Relaxed structures from a DFT study of the Al-terminated θ-CuAl2(110) / about 5 Å of melt-quenched TiN / Al-terminated θ-CuAl2(110) junction

They can include metastable forms and reference structures, such as a clean host or a free molecule. Learned potentials proposed many of the starting structures, and made any amorphous part.

The stack (80 Al, 48 Cu, 19 N and 19 Ti atoms), relaxed in r2SCAN under constraints:
166
Lattice="9.5987 0 0 -4.7994 8.4873 0 0 0 40" pbc="T T F"
Al 2.4 2.892 6.5
Al 7.199 2.892 6.5
Al 0 7.136 6.5
Al 4.799 7.136 6.5
Cu 1.2 0.77 7.27
Cu 3.6 0.77 7.27
Cu 5.999 0.77 7.27
Cu 8.399 0.77 7.27
Cu -1.2 5.014 7.27
Cu 1.2 5.014 7.27
Cu 3.6 5.014 7.27
Cu 5.999 5.014 7.27
Al 0 2.892 8.041
Al 4.799 2.892 8.041
Al -2.4 7.136 8.041
Al 2.4 7.136 8.041
Al 0 0 9.392
Al 4.799 0 9.392
Al 2.4 1.541 9.392
Al 7.199 1.541 9.392
Al -2.4 4.244 9.392
Al 2.4 4.244 9.392
Al 0 5.784 9.392
Al 4.799 5.784 9.392
Al 0 2.892 10.744
Al 4.799 2.892 10.744
Al -2.4 7.136 10.744
Al 2.4 7.136 10.744
Cu 1.204 0.774 11.506
Cu 3.591 0.769 11.514
Cu 5.993 0.768 11.49
Cu 8.403 0.777 11.497
Cu -1.199 5.017 11.514
Cu 1.197 5.01 11.523
Cu 3.595 5.007 11.494
Cu 6.005 5.012 11.495
Al 4.801 7.131 12.227
Al 2.39 2.894 12.311
Al 7.202 2.888 12.29
Al -0.002 7.138 12.317
Al 0.007 1.517 13.619
Al 4.808 1.562 13.586
Al 4.812 4.285 13.612
Al -2.391 5.769 13.642
Al 2.386 8.448 13.557
Al 2.404 0.036 13.654
Al 0.001 4.26 13.652
Al 2.387 5.721 13.652
Al 4.838 7.087 14.912
Al 7.202 2.919 14.958
Al -0.065 7.12 14.996
Al 2.409 2.911 15.062
Cu 8.395 0.67 15.631
Cu 6.017 0.799 15.638
Cu 3.632 0.861 15.723
Cu 3.614 4.974 15.744
Cu 1.205 0.76 15.785
Cu -1.189 5.022 15.785
Cu 6.024 5.014 15.786
Cu 1.201 4.975 15.862
Al -0.038 2.854 16.419
Al 2.257 7.14 16.397
Al 4.939 2.896 16.624
Al -2.396 7.199 16.623
Ti 4.734 6.35 17.762
Ti 7.339 3.749 17.911
N -0.794 2.352 18.147
Ti -0.099 6.075 18.09
Ti 2.481 3.983 18.2
N 1.237 7.729 18.162
Ti 4.601 0.504 18.258
N 5.825 2.473 18.335
N -1.438 7.519 18.26
Ti 7.386 0.908 18.388
Ti 0.724 0.888 18.529
N 3.994 7.929 18.59
N 3.878 5.105 18.982
N 1.936 2.417 19.216
Ti 2.447 6.568 19.167
N -1.541 4.896 19.321
N 1.158 5.066 19.355
Ti -2.714 6.736 19.456
Ti 0.057 3.457 19.613
N 4.451 0.793 20.246
Ti 5.722 2.377 20.292
N -3.419 8.481 20.355
N 7.224 1.048 20.479
Ti 3.975 8.287 20.57
Ti 2.885 1.73 20.792
Ti 4.284 5.202 20.958
N 6.074 5.9 21.115
N 2.678 6.758 21.156
N 4.131 3.263 21.276
Ti -1.785 5 21.408
Ti 1.112 5.38 21.402
Ti 0.963 8.219 21.357
N -0.309 6.632 21.541
N 0.043 3.529 21.577
N 6.796 3.362 21.752
Ti 8.219 2.099 21.979
Ti -3.623 7.628 22.109
N 9.08 0.203 22.479
Al 5.317 3.207 22.89
Al 3.261 7.14 23.01
Al -1.108 7.307 23.202
Al 1.001 3.158 23.257
Cu 2.37 1.005 23.793
Cu 4.766 0.972 23.889
Cu 2.237 5.14 24.047
Cu 4.658 5.335 24.042
Cu -0.033 1.027 24.145
Cu 7.095 0.964 24.114
Cu -2.531 5.394 24.117
Cu -0.156 5.214 24.199
Al -1.377 3.116 24.84
Al 3.49 3.08 24.807
Al 1.137 7.346 24.763
Al -3.675 7.406 25.005
Al 3.533 0.306 26.077
Al 5.901 1.757 26.149
Al 5.877 4.488 26.139
Al 8.302 0.2 26.202
Al 1.129 1.72 26.165
Al 1.071 4.424 26.208
Al 3.452 5.96 26.166
Al -1.318 6.069 26.238
Al -1.302 3.096 27.52
Al 3.511 3.095 27.503
Al 1.096 7.341 27.467
Al -3.712 7.345 27.649
Cu -0.105 0.987 28.315
Cu 2.307 0.984 28.282
Cu 4.697 0.972 28.27
Cu 7.09 0.975 28.286
Cu -2.517 5.204 28.295
Cu -0.11 5.231 28.3
Cu 2.29 5.212 28.292
Cu 4.681 5.208 28.296
Al 1.09 3.098 29.056
Al 5.889 3.098 29.056
Al -1.31 7.341 29.056
Al 3.489 7.341 29.056
Al 1.09 0.205 30.408
Al 5.889 0.205 30.408
Al 3.489 1.746 30.408
Al 8.289 1.746 30.408
Al -1.31 4.449 30.408
Al 3.489 4.449 30.408
Al 1.09 5.99 30.408
Al 5.889 5.99 30.408
Al 1.09 3.098 31.759
Al 5.889 3.098 31.759
Al -1.31 7.341 31.759
Al 3.489 7.341 31.759
Cu -0.11 0.976 32.529
Cu 2.29 0.976 32.529
Cu 4.689 0.976 32.529
Cu 7.089 0.976 32.529
Cu -2.51 5.219 32.529
Cu -0.11 5.219 32.529
Cu 2.29 5.219 32.529
Cu 4.689 5.219 32.529
Al -1.31 3.098 33.3
Al 3.489 3.098 33.3
Al -3.71 7.341 33.3
Al 1.09 7.341 33.3

The stack (80 Al, 48 Cu, 19 N and 19 Ti atoms), relaxed in r2SCAN under constraints:
166
Lattice="9.5987 0 0 -4.7994 8.4873 0 0 0 40" pbc="T T F"
Al 2.4 2.892 6.5
Al 7.199 2.892 6.5
Al 0 7.136 6.5
Al 4.799 7.136 6.5
Cu 1.2 0.77 7.27
Cu 3.6 0.77 7.27
Cu 5.999 0.77 7.27
Cu 8.399 0.77 7.27
Cu -1.2 5.014 7.27
Cu 1.2 5.014 7.27
Cu 3.6 5.014 7.27
Cu 5.999 5.014 7.27
Al 0 2.892 8.041
Al 4.799 2.892 8.041
Al -2.4 7.136 8.041
Al 2.4 7.136 8.041
Al 0 0 9.392
Al 4.799 0 9.392
Al 2.4 1.541 9.392
Al 7.199 1.541 9.392
Al -2.4 4.244 9.392
Al 2.4 4.244 9.392
Al 0 5.784 9.392
Al 4.799 5.784 9.392
Al 0 2.892 10.744
Al 4.799 2.892 10.744
Al -2.4 7.136 10.744
Al 2.4 7.136 10.744
Cu 1.197 0.761 11.514
Cu 3.592 0.765 11.476
Cu 6.003 0.784 11.473
Cu 8.411 0.789 11.488
Cu -1.212 4.996 11.544
Cu 1.188 5.002 11.503
Cu 3.597 5.004 11.514
Cu 5.994 5.017 11.524
Al -0.012 7.134 12.242
Al 2.385 2.891 12.314
Al 7.185 2.894 12.353
Al 4.805 7.123 12.357
Al 4.765 1.609 13.51
Al 2.442 8.442 13.498
Al 0.049 1.523 13.62
Al 2.41 5.745 13.599
Al -2.404 8.48 13.608
Al -0.026 4.264 13.683
Al 4.797 4.296 13.711
Al -2.442 5.756 13.684
Al -0.034 7.141 14.926
Al 2.355 2.923 15.059
Al 7.243 2.955 15.094
Al 4.905 7.11 15.135
Cu 6.026 0.761 15.432
Cu 8.447 0.707 15.609
Cu 3.631 0.817 15.576
Cu 1.219 5.072 15.684
Cu -1.207 5.137 15.831
Cu 3.596 5.084 15.816
Cu 1.226 0.796 15.931
Cu 6.014 5.014 15.93
Al -0.04 2.913 16.514
Al 2.317 7.113 16.468
Al 4.974 2.736 16.611
Al -2.256 7.305 16.641
N 3.502 3.156 17.672
Ti 7.329 1.06 17.805
N -0.239 4.339 17.859
Ti 7.284 3.823 18.131
Ti 2.015 4.16 18.189
Ti 0.053 6.335 18.157
N 1.624 7.748 18.158
Ti 2.712 1.373 18.281
N 5.856 2.203 18.32
Ti 4.644 5.757 18.286
N -1.291 7.791 18.422
Ti 0.093 0.779 19.066
N 8.281 2.277 19.086
N 1.314 2.485 19.111
Ti 5.116 0.497 19.163
N 6.181 4.941 19.342
Ti -2.822 6.96 19.438
Ti 4.708 3.356 19.462
N 3.215 5.028 19.498
N 4.705 7.317 19.456
Ti -0.051 3.733 19.921
Ti 2.475 7.059 19.883
N 0.573 5.836 20.014
N 3.613 1.53 20.106
Ti 7.756 1.633 20.942
N 5.995 0.009 20.976
Ti 1.836 1.778 21.035
N -0.005 0.973 21.059
N -2.478 6.985 21.299
N -1.475 3.575 21.413
Ti 2.97 4.661 21.45
Ti 6.636 4.765 21.362
Ti -0.276 6.869 21.363
N 1.328 3.568 21.531
N 4.862 3.667 21.501
Ti 4.799 1.616 21.639
Ti 4.86 7.615 21.582
N 3.18 6.585 21.834
Al 2.087 7.951 22.684
Al -0.11 3.631 22.819
Al -2.417 7.781 23.088
Al 4.787 3.667 23.427
Cu 8.299 1.357 23.818
Cu 3.479 1.486 23.807
Cu -1.237 5.695 23.836
Cu 1.101 5.775 23.788
Cu 3.528 5.802 23.812
Cu 1.096 1.409 23.851
Cu 5.959 5.738 23.93
Cu 5.952 1.538 23.992
Al 2.259 3.627 24.549
Al -0.044 7.862 24.461
Al 7.246 3.597 24.635
Al 4.752 7.833 24.684
Al -0.091 2.219 25.932
Al -0.062 4.937 25.949
Al 2.311 6.491 25.932
Al 2.328 0.719 25.969
Al 7.123 0.721 26.013
Al 4.694 2.264 26.008
Al 4.72 5.007 25.987
Al -2.437 6.48 25.974
Al -0.086 7.847 27.223
Al 2.313 3.615 27.273
Al 7.128 3.608 27.342
Al 4.712 7.854 27.364
Cu 1.119 1.496 28.076
Cu 3.512 1.483 28.083
Cu 5.908 1.475 28.105
Cu 8.314 1.491 28.096
Cu -1.274 5.737 28.087
Cu 1.117 5.735 28.068
Cu 3.514 5.729 28.081
Cu 5.92 5.728 28.102
Al -0.086 3.606 28.85
Al 4.713 3.606 28.85
Al -2.486 7.85 28.85
Al 2.314 7.85 28.85
Al -0.086 0.714 30.202
Al 4.713 0.714 30.202
Al 2.314 2.255 30.202
Al 7.113 2.255 30.202
Al -2.486 4.958 30.202
Al 2.314 4.958 30.202
Al -0.086 6.498 30.202
Al 4.713 6.498 30.202
Al -0.086 3.606 31.553
Al 4.713 3.606 31.553
Al -2.486 7.85 31.553
Al 2.314 7.85 31.553
Cu 1.114 1.484 32.324
Cu 3.514 1.484 32.324
Cu 5.913 1.484 32.324
Cu 8.313 1.484 32.324
Cu -1.286 5.728 32.324
Cu 1.114 5.728 32.324
Cu 3.514 5.728 32.324
Cu 5.913 5.728 32.324
Al 2.314 3.606 33.094
Al 7.113 3.606 33.094
Al -0.086 7.85 33.094
Al 4.713 7.85 33.094

The stack (80 Al, 48 Cu, 19 N and 19 Ti atoms), relaxed in r2SCAN under constraints:
166
Lattice="9.5987 0 0 -4.7994 8.4873 0 0 0 40" pbc="T T F"
Al 2.4 2.892 6.5
Al 7.199 2.892 6.5
Al 0 7.136 6.5
Al 4.799 7.136 6.5
Cu 1.2 0.77 7.27
Cu 3.6 0.77 7.27
Cu 5.999 0.77 7.27
Cu 8.399 0.77 7.27
Cu -1.2 5.014 7.27
Cu 1.2 5.014 7.27
Cu 3.6 5.014 7.27
Cu 5.999 5.014 7.27
Al 0 2.892 8.041
Al 4.799 2.892 8.041
Al -2.4 7.136 8.041
Al 2.4 7.136 8.041
Al 0 0 9.392
Al 4.799 0 9.392
Al 2.4 1.541 9.392
Al 7.199 1.541 9.392
Al -2.4 4.244 9.392
Al 2.4 4.244 9.392
Al 0 5.784 9.392
Al 4.799 5.784 9.392
Al 0 2.892 10.744
Al 4.799 2.892 10.744
Al -2.4 7.136 10.744
Al 2.4 7.136 10.744
Cu 1.2 0.795 11.508
Cu 3.6 0.794 11.499
Cu 6.012 0.782 11.513
Cu 8.407 0.776 11.52
Cu -1.196 4.988 11.502
Cu 1.211 4.996 11.502
Cu 3.599 5.005 11.497
Cu 6.002 4.994 11.524
Al 0.002 7.134 12.153
Al 4.815 7.134 12.247
Al 2.411 2.894 12.356
Al 7.217 2.886 12.353
Al 2.388 0.039 13.606
Al 7.23 0.033 13.649
Al 4.833 1.488 13.641
Al 4.757 4.196 13.61
Al 0.028 4.268 13.621
Al -2.363 5.833 13.569
Al 2.432 5.755 13.628
Al 0.002 1.531 13.68
Al 0.187 7.134 14.799
Al 4.737 7.138 14.908
Al 7.3 2.849 15.084
Al 2.497 2.878 15.112
Cu 6.002 5 15.546
Cu 3.662 0.619 15.674
Cu -1.162 5.104 15.662
Cu 8.415 0.703 15.835
Cu 1.212 0.78 15.756
Cu 1.207 5.011 15.757
Cu 3.619 5.067 15.799
Cu 5.991 0.716 15.87
Al -2.883 7.158 16.704
Al 0.156 2.768 16.776
Al 4.704 3.095 16.836
Al 2.54 7.138 16.794
N -1.461 6.188 17.48
Ti 0.009 7.34 17.736
Ti 2.745 1.269 17.867
N 6.18 3.469 17.975
Ti 7.044 1.685 18.081
Ti -1.72 4.375 18.093
Ti 2.245 4.439 18.143
N -3.953 7.042 18.25
N -0.776 2.459 18.464
N 3.499 2.931 18.55
Ti 0.137 0.457 18.591
N 2.039 6.535 18.643
Ti 4.183 6.277 19.117
Ti -2.241 7.06 19.47
N 1.904 0.674 19.57
Ti 5.138 3.242 19.695
N -0.288 7.722 19.704
N 6.461 1.488 19.848
N 1.304 4.029 19.841
N -1.47 5.063 19.939
Ti 0.459 5.769 20.014
Ti 1.993 7.943 20.191
Ti 2.421 2.432 20.318
Ti -0.591 3.161 20.338
N 4.079 7.911 20.421
N 4.988 5.114 20.505
Ti 0.841 0.324 21.314
N 4.174 2.138 21.253
Ti 3.963 0.094 21.448
Ti -2.787 4.927 21.424
N 2.031 6.156 21.386
N -2.581 7.217 21.444
N 0.73 2.357 21.654
Ti 6.21 1.902 21.766
Ti 3.979 6.3 21.825
N 7.683 3.198 21.858
Ti 1.513 4.297 21.981
N 0.999 8.464 22.12
Al -0.595 2.66 23.119
Al 3.88 2.792 23.07
Al 1.538 6.923 23.122
Al -3.024 7.006 23.298
Cu 5.278 4.869 23.902
Cu 5.219 0.647 24.033
Cu 0.418 0.489 24.055
Cu 2.822 0.638 24.06
Cu 7.658 0.657 24.078
Cu 2.889 4.813 24.112
Cu -1.942 4.892 24.162
Cu 0.415 4.856 24.162
Al 3.959 6.946 24.717
Al 1.642 2.71 24.806
Al 6.361 2.762 24.779
Al -0.738 6.995 24.859
Al 1.633 8.293 26.135
Al -0.733 1.319 26.173
Al 4.028 1.334 26.17
Al -0.769 4.023 26.201
Al 4.076 4.068 26.169
Al 1.656 5.572 26.206
Al 6.411 5.572 26.195
Al -3.155 8.292 26.164
Al 1.625 2.684 27.51
Al 6.432 2.675 27.499
Al -0.756 6.933 27.539
Al 4.035 6.919 27.483
Cu 7.639 0.548 28.274
Cu 0.441 0.555 28.288
Cu 2.84 0.568 28.3
Cu 5.243 0.566 28.281
Cu -1.96 4.8 28.284
Cu 0.443 4.807 28.31
Cu 2.841 4.796 28.305
Cu 5.234 4.8 28.297
Al -0.758 2.678 29.055
Al 4.041 2.678 29.055
Al -3.158 6.922 29.055
Al 1.641 6.922 29.055
Al 1.641 1.327 30.406
Al 6.441 1.327 30.406
Al 1.641 4.03 30.406
Al 6.441 4.03 30.406
Al -0.758 5.571 30.406
Al 4.041 5.571 30.406
Al -0.758 8.274 30.406
Al 4.041 8.274 30.406
Al -0.758 2.678 31.758
Al 4.041 2.678 31.758
Al -3.158 6.922 31.758
Al 1.641 6.922 31.758
Cu 0.442 0.557 32.528
Cu 2.841 0.557 32.528
Cu 5.241 0.557 32.528
Cu 7.641 0.557 32.528
Cu -1.958 4.8 32.528
Cu 0.442 4.8 32.528
Cu 2.841 4.8 32.528
Cu 5.241 4.8 32.528
Al 1.641 2.678 33.298
Al 6.441 2.678 33.298
Al -0.758 6.922 33.298
Al 4.041 6.922 33.298

One of the parted halves (48 Al, 32 Cu, 19 N and 19 Ti atoms), relaxed in r2SCAN with the first 28 atoms held:
118
Lattice="9.5987 0 0 -4.7994 8.4873 0 0 0 40" pbc="T T F"
Al 1.09 3.098 29.056
Al 5.889 3.098 29.056
Al -1.31 7.341 29.056
Al 3.489 7.341 29.056
Al 1.09 0.205 30.408
Al 5.889 0.205 30.408
Al 3.489 1.746 30.408
Al 8.289 1.746 30.408
Al -1.31 4.449 30.408
Al 3.489 4.449 30.408
Al 1.09 5.99 30.408
Al 5.889 5.99 30.408
Al 1.09 3.098 31.759
Al 5.889 3.098 31.759
Al -1.31 7.341 31.759
Al 3.489 7.341 31.759
Cu -0.11 0.976 32.529
Cu 2.29 0.976 32.529
Cu 4.689 0.976 32.529
Cu 7.089 0.976 32.529
Cu -2.51 5.219 32.529
Cu -0.11 5.219 32.529
Cu 2.29 5.219 32.529
Cu 4.689 5.219 32.529
Al -1.31 3.098 33.3
Al 3.489 3.098 33.3
Al -3.71 7.341 33.3
Al 1.09 7.341 33.3
Al 7.233 3.024 15.034
Al -0.05 7.173 15.178
Al 4.906 7.229 15.151
Cu 8.428 0.813 15.426
Al 2.468 2.977 15.412
Cu 6.043 0.879 15.497
Cu 1.245 0.855 15.728
Cu 3.663 0.898 15.675
Cu -1.16 5.078 15.841
Cu 3.637 5.103 15.895
Cu 6.068 5.097 15.88
Cu 1.23 5.057 16.05
Al 2.328 7.291 16.322
Al -0.048 2.883 16.388
Al 4.977 2.921 16.575
Al -2.366 7.291 16.583
Ti 4.818 6.271 17.877
Ti 7.335 3.767 17.957
N -0.789 2.364 18.128
Ti -0.125 6.112 18.147
N 1.254 7.768 18.103
Ti 4.617 0.545 18.229
N -1.442 7.572 18.248
N 5.843 2.473 18.31
Ti 2.495 3.946 18.286
Ti 7.42 0.928 18.429
Ti 0.732 0.872 18.49
N 3.975 7.918 18.475
N 3.866 5.082 19.033
Ti 2.447 6.561 19.139
N 1.918 2.388 19.249
N -1.52 4.931 19.349
N 1.16 5.068 19.358
Ti -2.692 6.759 19.49
Ti 0.061 3.457 19.618
N 4.466 0.793 20.227
Ti 5.738 2.38 20.288
N -3.437 8.472 20.35
N 7.239 1.047 20.47
Ti 3.997 8.266 20.529
Ti 2.911 1.726 20.815
Ti 4.301 5.214 20.993
N 6.094 5.903 21.15
N 2.674 6.761 21.134
N 4.137 3.255 21.284
Ti -1.782 5.001 21.427
Ti 1.116 5.39 21.4
Ti 0.964 8.223 21.354
N -0.309 6.641 21.547
N 0.052 3.521 21.579
N 6.803 3.356 21.756
Ti 8.225 2.084 21.96
Ti -3.629 7.647 22.121
N 9.07 0.203 22.457
Al 5.326 3.194 22.894
Al 3.256 7.145 22.989
Al -1.104 7.315 23.207
Al 0.997 3.164 23.258
Cu 2.368 1.01 23.792
Cu 4.763 0.973 23.895
Cu 2.238 5.147 24.04
Cu 4.657 5.338 24.037
Cu -0.04 1.024 24.133
Cu 7.092 0.969 24.107
Cu -2.531 5.4 24.126
Cu -0.156 5.218 24.2
Al -1.377 3.119 24.835
Al 3.487 3.086 24.805
Al 1.143 7.349 24.763
Al -3.679 7.411 25.006
Al 3.531 0.308 26.077
Al 5.902 1.76 26.148
Al 5.876 4.492 26.139
Al 8.299 0.202 26.196
Al 1.126 1.719 26.159
Al 1.073 4.424 26.203
Al 3.452 5.96 26.166
Al -1.317 6.072 26.241
Al -1.302 3.095 27.516
Al 3.512 3.096 27.501
Al 1.097 7.341 27.466
Al -3.713 7.345 27.647
Cu -0.105 0.987 28.312
Cu 2.306 0.986 28.28
Cu 4.697 0.973 28.269
Cu 7.09 0.975 28.285
Cu -2.517 5.204 28.296
Cu -0.11 5.229 28.299
Cu 2.29 5.212 28.291
Cu 4.681 5.209 28.296

One of the parted halves (48 Al, 32 Cu, 19 N and 19 Ti atoms), relaxed in r2SCAN with the first 28 atoms held:
118
Lattice="9.5987 0 0 -4.7994 8.4873 0 0 0 40" pbc="T T F"
Al 2.4 2.892 6.5
Al 7.199 2.892 6.5
Al 0 7.136 6.5
Al 4.799 7.136 6.5
Cu 1.2 0.77 7.27
Cu 3.6 0.77 7.27
Cu 5.999 0.77 7.27
Cu 8.399 0.77 7.27
Cu -1.2 5.014 7.27
Cu 1.2 5.014 7.27
Cu 3.6 5.014 7.27
Cu 5.999 5.014 7.27
Al 0 2.892 8.041
Al 4.799 2.892 8.041
Al -2.4 7.136 8.041
Al 2.4 7.136 8.041
Al 0 0 9.392
Al 4.799 0 9.392
Al 2.4 1.541 9.392
Al 7.199 1.541 9.392
Al -2.4 4.244 9.392
Al 2.4 4.244 9.392
Al 0 5.784 9.392
Al 4.799 5.784 9.392
Al 0 2.892 10.744
Al 4.799 2.892 10.744
Al -2.4 7.136 10.744
Al 2.4 7.136 10.744
Cu 1.201 0.792 11.507
Cu 3.601 0.794 11.5
Cu 6.011 0.782 11.512
Cu 8.407 0.774 11.516
Cu -1.196 4.989 11.503
Cu 1.212 4.997 11.5
Cu 3.601 5.004 11.498
Cu 6.002 4.994 11.529
Al 0.002 7.134 12.151
Al 7.218 2.885 12.346
Al 4.816 7.133 12.252
Al 2.412 2.894 12.351
Al 2.394 0.037 13.609
Al 7.233 0.029 13.642
Al 4.829 1.486 13.643
Al 4.761 4.195 13.617
Al 0.028 4.268 13.617
Al -2.362 5.829 13.577
Al 2.437 5.753 13.628
Al 0.006 1.531 13.667
Al 0.18 7.132 14.793
Al 4.747 7.138 14.913
Al 2.494 2.884 15.102
Al 7.314 2.851 15.071
Cu 6.007 4.998 15.557
Cu 3.661 0.617 15.697
Cu 1.216 0.798 15.745
Cu 1.21 5.008 15.745
Cu -1.155 5.095 15.671
Cu 5.996 0.711 15.84
Cu 8.426 0.71 15.825
Cu 3.622 5.072 15.806
Al -2.85 7.176 16.686
Al 0.159 2.77 16.793
Al 4.694 3.073 16.8
Al 2.525 7.141 16.767
N -1.469 6.165 17.48
Ti 0.001 7.315 17.721
Ti 2.73 1.27 17.893
N 6.184 3.492 17.916
Ti 7.069 1.705 18.01
Ti -1.709 4.373 18.128
Ti 2.22 4.437 18.141
N -3.926 7.117 18.222
N -0.764 2.483 18.494
N 3.484 2.938 18.536
N 2.018 6.518 18.611
Ti 0.112 0.508 18.659
Ti 4.208 6.287 19.013
Ti -2.266 7.046 19.502
N 1.906 0.699 19.603
Ti 5.147 3.262 19.627
N -0.308 7.717 19.669
N 6.459 1.486 19.753
N 1.297 4.034 19.876
N -1.476 5.055 19.984
Ti 0.456 5.771 20.027
Ti 1.999 7.938 20.146
Ti 2.427 2.466 20.349
Ti -0.585 3.17 20.395
N 5.058 5.136 20.395
N 4.079 7.909 20.381
N 4.2 2.144 21.2
Ti 3.983 0.106 21.399
Ti 0.82 0.364 21.352
N 2.03 6.172 21.372
Ti 6.792 4.921 21.482
N -2.573 7.264 21.456
Ti 6.218 1.886 21.637
N 0.767 2.394 21.746
Ti 3.979 6.271 21.68
N 5.849 0.008 22.009
N 7.673 3.165 21.952
Ti 1.525 4.349 22.053
Al 3.992 2.944 22.978
Al 1.652 7.064 23.122
Al -0.553 2.784 23.231
Al -2.965 7.147 23.323
Cu 5.332 5.063 23.773
Cu 5.322 0.798 23.951
Cu 2.945 0.763 24.058
Cu 2.965 4.959 24.118
Cu 0.555 0.696 24.171
Cu 7.739 0.822 24.206
Cu 0.49 5.002 24.231
Al 6.479 2.981 24.304
Cu -1.894 5.115 24.31
Al 4.085 7.139 24.369
Al 1.777 2.837 24.6
Al -0.597 7.17 24.706

One of the parted halves (32 Al and 16 Cu atoms), relaxed in r2SCAN with the first 28 atoms held:
48
Lattice="9.5987 0 0 -4.7994 8.4873 0 0 0 40" pbc="T T F"
Al -0.758 2.678 29.055
Al 4.041 2.678 29.055
Al -3.158 6.922 29.055
Al 1.641 6.922 29.055
Al 1.641 1.327 30.406
Al 6.441 1.327 30.406
Al 1.641 4.03 30.406
Al 6.441 4.03 30.406
Al -0.758 5.571 30.406
Al 4.041 5.571 30.406
Al -0.758 8.274 30.406
Al 4.041 8.274 30.406
Al -0.758 2.678 31.758
Al 4.041 2.678 31.758
Al -3.158 6.922 31.758
Al 1.641 6.922 31.758
Cu 0.442 0.557 32.528
Cu 2.841 0.557 32.528
Cu 5.241 0.557 32.528
Cu 7.641 0.557 32.528
Cu -1.958 4.8 32.528
Cu 0.442 4.8 32.528
Cu 2.841 4.8 32.528
Cu 5.241 4.8 32.528
Al 1.641 2.678 33.298
Al 6.441 2.678 33.298
Al -0.758 6.922 33.298
Al 4.041 6.922 33.298
Al 4.045 1.313 26.19
Al 8.847 1.312 26.186
Al -0.764 4.04 26.191
Al 4.033 4.041 26.194
Al 1.649 5.56 26.191
Al 6.449 5.558 26.191
Al -3.165 8.287 26.189
Al 1.637 8.288 26.186
Al 1.642 2.679 27.481
Al 6.441 2.68 27.485
Al -0.759 6.921 27.48
Al 4.042 6.922 27.48
Cu 0.442 0.557 28.318
Cu 2.841 0.556 28.312
Cu 5.241 0.555 28.316
Cu 7.641 0.558 28.313
Cu -1.957 4.801 28.318
Cu 0.443 4.8 28.311
Cu 2.842 4.801 28.32
Cu 5.242 4.799 28.314

One of the parted halves (32 Al and 16 Cu atoms), relaxed in r2SCAN with the first 28 atoms held:
48
Lattice="9.5987 0 0 -4.7994 8.4873 0 0 0 40" pbc="T T F"
Al 2.4 2.892 6.5
Al 7.199 2.892 6.5
Al 0 7.136 6.5
Al 4.799 7.136 6.5
Cu 1.2 0.77 7.27
Cu 3.6 0.77 7.27
Cu 5.999 0.77 7.27
Cu 8.399 0.77 7.27
Cu -1.2 5.014 7.27
Cu 1.2 5.014 7.27
Cu 3.6 5.014 7.27
Cu 5.999 5.014 7.27
Al 0 2.892 8.041
Al 4.799 2.892 8.041
Al -2.4 7.136 8.041
Al 2.4 7.136 8.041
Al 0 0 9.392
Al 4.799 0 9.392
Al 2.4 1.541 9.392
Al 7.199 1.541 9.392
Al -2.4 4.244 9.392
Al 2.4 4.244 9.392
Al 0 5.784 9.392
Al 4.799 5.784 9.392
Al 0 2.892 10.744
Al 4.799 2.892 10.744
Al -2.4 7.136 10.744
Al 2.4 7.136 10.744
Cu 1.2 0.771 11.48
Cu 3.599 0.771 11.487
Cu 5.999 0.771 11.479
Cu 8.399 0.771 11.488
Cu -1.2 5.015 11.48
Cu 1.2 5.014 11.487
Cu 3.599 5.014 11.48
Cu 5.999 5.014 11.487
Al 2.399 2.893 12.323
Al 7.199 2.893 12.324
Al 0 7.136 12.324
Al 4.799 7.136 12.323
Al 2.392 0.018 13.612
Al 7.191 0.017 13.612
Al 0.008 1.532 13.609
Al 4.806 1.532 13.608
Al -0.007 4.261 13.612
Al 4.792 4.261 13.612
Al -2.392 5.776 13.608
Al 2.407 5.776 13.608
